Relaxed structures: Pm-3m YbIn(111) on R-3m MgB9N(0001)

1 cell of YbIn(111) on 1 of MgB9N(0001), with [1-10] along [1-210]; the film is strained by +3.5% and +3.5% in the plane and −0.8% along its normal. The learned potential PET-MAD placed the film on the substrate, for up to three pairs of terminations. DFT then relaxed up to 6 Å on each side of the interface, with the rest of the substrate held and the rest of the film rigid, and the same atoms of each slab alone.

The interface (54 B, 6 In, 6 Mg, 6 N and 6 Yb atoms), relaxed in r2SCAN+rVV10:
78
Lattice="5.4759 0 0 -2.7379 4.7423 0 0 0 46.08" pbc="T T F"
Mg 5.45 0.011 7.005
B 2.739 0.655 7.115
B 1.937 2.05 7.114
B 3.545 2.05 7.102
B -0.872 2.657 8.253
B 0.871 2.66 8.254
B 0 4.17 8.253
N 0.001 0 9.07
B 0.001 1.488 9.341
B -1.448 3.998 9.339
B 1.45 3.998 9.342
B 2.738 0.099 9.953
B 1.456 2.321 9.953
B 4.023 2.322 9.953
N 2.739 1.581 10.301
B 0.001 2.143 11.004
B -0.882 3.671 11.003
B 0.884 3.672 11.003
B 0 1.006 12.252
B -1.867 4.239 12.252
B 1.867 4.239 12.252
Mg 2.738 1.581 12.394
Mg 0 3.162 13.555
B 0.871 0.503 13.696
B 4.604 0.503 13.696
B 2.738 3.736 13.696
B 1.853 1.07 14.951
B 3.623 1.07 14.951
B 2.738 2.603 14.951
N 0 3.162 15.64
B -1.283 2.421 15.98
B 1.283 2.421 15.98
B 0 4.643 15.98
B 1.283 0.741 16.623
B 4.193 0.741 16.623
B 2.738 3.26 16.623
N 0 0 16.963
B 2.738 0.559 17.652
B 1.853 2.092 17.652
B 3.623 2.092 17.652
B -0.871 2.658 18.907
B 0.871 2.658 18.907
B 0 4.168 18.907
Mg 0 0 19.048
Mg 2.738 1.581 20.209
B 0 2.155 20.351
B -0.871 3.665 20.351
B 0.871 3.665 20.351
B -0.001 1.021 21.606
B -1.853 4.232 21.606
B 1.853 4.231 21.606
N 2.738 1.581 22.291
B 1.457 0.842 22.634
B 4.019 0.841 22.635
B 2.739 3.059 22.635
B 0 1.684 23.275
B -1.279 3.901 23.274
B 1.28 3.9 23.275
N 0 3.162 23.59
B 0.896 0.517 24.312
B 4.582 0.516 24.311
B 2.739 3.711 24.31
B 1.89 1.093 25.582
B 3.6 1.086 25.594
B 2.739 2.564 25.581
Mg -0.008 3.171 25.676
In -0.004 0.012 26.962
Yb 2.748 1.581 28.015
In 0.008 3.163 29.12
Yb 0.017 0 30.183
In 2.757 1.583 31.274
Yb 0.042 3.15 32.35
In -2.696 4.731 33.421
Yb 2.774 1.568 34.543
In 0.039 3.152 35.639
Yb -2.693 4.734 36.745
In 2.782 1.577 37.873
Yb 0.04 3.154 38.873

The strained slab of Pm-3m YbIn(111) alone (6 In and 6 Yb atoms), relaxed in r2SCAN+rVV10:
12
Lattice="5.4759 0 0 -2.7379 4.7423 0 0 0 25.6" pbc="T T F"
In 0.021 0.027 6.972
Yb 2.763 1.605 7.912
In 0.012 3.193 8.716
Yb 0.021 0.025 10.062
In 2.76 1.605 11.163
Yb 0.036 3.177 12.177
In 0.036 0.016 13.248
Yb 2.768 1.595 14.37
In 0.033 3.18 15.466
Yb 0.039 0.019 16.571
In 2.776 1.604 17.7
Yb 0.034 3.181 18.7

The interface (54 B, 6 In, 6 Mg, 6 N and 6 Yb atoms), relaxed in r2SCAN+rVV10:
78
Lattice="5.4759 0 0 -2.7379 4.7423 0 0 0 44.8" pbc="T T F"
Mg 5.45 0.011 6.547
B 3.545 2.05 6.644
B 2.739 0.655 6.657
B 1.937 2.05 6.655
B -0.872 2.657 7.795
B 0.871 2.66 7.796
B 0 4.17 7.795
N 0.001 0 8.612
B 0.001 1.488 8.883
B -1.448 3.998 8.881
B 1.45 3.998 8.884
B 2.738 0.099 9.495
B 1.456 2.321 9.495
B 4.023 2.322 9.495
N 2.739 1.581 9.843
B 0.001 2.143 10.545
B -0.882 3.671 10.545
B 0.884 3.672 10.545
B 0 1.006 11.794
B -1.867 4.239 11.794
B 1.867 4.239 11.794
Mg 2.738 1.581 11.936
Mg 0 3.162 13.097
B 0.871 0.503 13.238
B 4.604 0.503 13.238
B 2.738 3.736 13.238
B 1.853 1.07 14.493
B 3.623 1.07 14.493
B 2.738 2.603 14.493
N 0 3.162 15.182
B -1.283 2.421 15.522
B 1.283 2.421 15.522
B 0 4.643 15.522
B 1.283 0.741 16.165
B 4.193 0.741 16.165
B 2.738 3.26 16.165
N 0 0 16.505
B 2.738 0.559 17.194
B 1.853 2.092 17.194
B 3.623 2.092 17.194
B -0.871 2.658 18.449
B 0.871 2.658 18.449
B 0 4.168 18.449
Mg 0 0 18.59
Mg 2.738 1.581 19.751
B 0 2.155 19.893
B -0.871 3.665 19.893
B 0.871 3.665 19.893
B -0.011 1.022 21.149
B -1.859 4.222 21.149
B 1.853 4.231 21.155
N 2.731 1.577 21.841
B 1.448 0.836 22.166
B 4.014 0.843 22.19
B 2.738 3.055 22.191
B -0.02 1.687 22.81
B -1.286 3.88 22.81
B 1.291 3.906 22.817
N 0.005 3.164 23.117
B 0.894 0.516 23.81
B 4.593 0.527 23.906
B 2.754 3.713 23.907
B 2.065 1.189 24.783
Mg 0.384 3.384 25.13
B 3.609 1.022 25.284
B 2.69 2.613 25.285
Yb 0.477 0.274 26.372
In 3.599 2.072 27.466
Yb 0.889 3.666 28.53
In 0.952 0.538 29.583
Yb 3.643 2.099 30.614
In 0.862 3.667 31.701
Yb 0.862 0.506 32.773
In 3.599 2.093 33.842
Yb 0.86 3.668 34.926
In 0.861 0.507 36.48
Yb 3.601 2.092 37.226
In 0.863 3.683 38.061

The strained slab of Pm-3m YbIn(111) alone (6 In and 6 Yb atoms), relaxed in r2SCAN+rVV10:
12
Lattice="5.4759 0 0 -2.7379 4.7423 0 0 0 25.6" pbc="T T F"
Yb 0.811 0.466 7.066
In 3.548 2.048 7.959
Yb 0.826 3.618 9.092
In 0.838 0.449 10.226
Yb 3.569 2.034 11.265
In 0.82 3.621 12.349
Yb 0.82 0.459 13.42
In 3.557 2.046 14.49
Yb 0.818 3.621 15.573
In 0.819 0.461 17.128
Yb 3.559 2.046 17.873
In 0.821 3.636 18.709
